Rb2KV3Cl18 (Imm2)

This crystal was modelled from KVCl6 (F-43m; itself a constructed crystal) by replacing 66.7% of the K by Rb in an ordered pattern.

How was it computed?
VASP relaxed the cell in PBEsol, with PBE PAW potentials (Cl, K_sv, V_sv, Rb_sv), a 500 eV cutoff, Gaussian smearing of 0.02 eV. That geometry also served for the hybrid HSE06 (VASP) and r2SCAN (VASP). A copy was also relaxed with the machine-learned potential SevenNet-0.

Computing times, on virtual CPUs of a shared Intel Xeon server
Method | k-points | One run
PBEsol (VASP) | 3×3×3 | 3.7 min on 6 CPUs
r2SCAN (VASP) | 3×3×3 | 9 min on 4 CPUs
HSE06 (VASP) | 2×2×2 | 15 min on 16 CPUs
SevenNet-0 | n/a | under 1 s on 1 CPU
One run is the wall time to compute the 24-atom cell from scratch, at fixed geometry with those k-points, plus any analysis of its bands, orbitals and charges, which differs between methods.

Where are the atoms?
Orthorhombic, Imm2 (No. 44), with a = 6.881 Å, b = 20.550 Å, c = 9.636 Å
Cl 4d (0, 0.1643, 0.481), 2b (0, 1/2, 0.490), 8e (0.231, 0.0873, 0.246), 8e (0.232, 0.4225, 0.257), 8e (0.232, 0.2425, 0.248), 4d (0, 0.1654, 0.013), 2b (0, 1/2, 0.023)
Rb 4d (0, 0.3343, 0.000)
K 2a (0, 0, 0.999)
V 4d (0, 0.1649, 0.247), 2b (0, 1/2, 0.258)

What does the calculation predict?
Property | Method and value
Band gap (eV) | PBEsol gives 0.74, HSE06 gives 1.88, r2SCAN gives 0.97
Formation energy (eV/atom) | PBEsol gives −1.292, SevenNet-0 gives −1.362
Volume per atom (Å³) | PBEsol gives 28.39, SevenNet-0 gives 31.66
Bulk modulus (GPa) | SevenNet-0 gives 9

In PBEsol the gap is nearly direct in this ordered cell; the valence edge is mainly Cl p; the conduction edge is mainly V d.

What is known of its stability?
At 0 K, SevenNet-0 finds no imaginary vibration in a supercell of 48 atoms.